Relaxed structures from a DFT study of the recoil ejection of Br from the surface of initially bare Cu(111), then modified (added Br: 4.6 per nm²)

They can include metastable forms, forms that only their symmetry keeps from distorting, and reference structures, such as a clean host or a free molecule. Many lattices were held, and may come from another functional. Learned potentials proposed many of the starting structures, and made any amorphous part.

A slab (3 Br and 60 Cu atoms), relaxed in r2SCAN with the first 24 atoms held:
63
Lattice="8.7209 0 0 -4.3605 7.5525 0 0 0 24.2" pbc="T T F"
Cu 2.907 0 2
Cu 7.267 0 2
Cu 0.727 1.259 2
Cu 5.087 1.259 2
Cu -1.454 2.518 2
Cu 2.907 2.518 2
Cu 0.727 3.776 2
Cu 5.087 3.776 2
Cu -1.454 5.035 2
Cu 2.907 5.035 2
Cu -3.634 6.294 2
Cu 0.727 6.294 2
Cu 1.454 0 4.056
Cu 5.814 0 4.056
Cu -0.727 1.259 4.056
Cu 3.634 1.259 4.056
Cu 1.453 2.518 4.056
Cu 5.814 2.518 4.056
Cu -0.727 3.776 4.056
Cu 3.634 3.776 4.056
Cu -2.907 5.035 4.056
Cu 1.453 5.035 4.056
Cu -0.727 6.294 4.056
Cu 3.634 6.294 4.056
Cu 2.183 1.257 6.117
Cu 6.543 1.256 6.119
Cu -0.003 2.519 6.117
Cu 4.361 2.516 6.109
Cu 2.176 3.769 6.108
Cu 6.535 3.774 6.106
Cu -0.001 5.035 6.109
Cu 4.358 5.03 6.108
Cu -2.184 6.294 6.119
Cu 2.177 6.289 6.108
Cu 0.001 7.546 6.106
Cu 4.358 7.548 6.11
Cu 0.724 1.255 8.145
Cu 5.086 1.256 8.16
Cu 2.914 2.521 8.179
Cu 7.26 2.526 8.176
Cu 0.726 3.785 8.179
Cu 5.087 3.775 8.191
Cu -1.455 5.033 8.16
Cu 2.906 5.033 8.163
Cu 0.726 6.293 8.191
Cu 5.079 6.283 8.176
Cu 2.902 7.54 8.176
Cu -1.443 7.55 8.176
Cu 1.439 0.009 10.177
Cu -0.712 1.251 10.177
Cu 3.596 1.25 10.236
Cu 1.438 2.491 10.179
Cu 5.819 2.513 10.216
Cu -0.716 3.74 10.236
Cu 3.621 3.76 10.22
Cu 1.446 5.016 10.22
Cu 5.805 5.037 10.216
Cu -0.733 6.296 10.216
Cu 1.459 7.546 10.216
Cu 3.647 6.318 10.251
Br 5.064 1.249 12.254
Br -1.452 5.011 12.254
Br 2.907 5.036 12.261
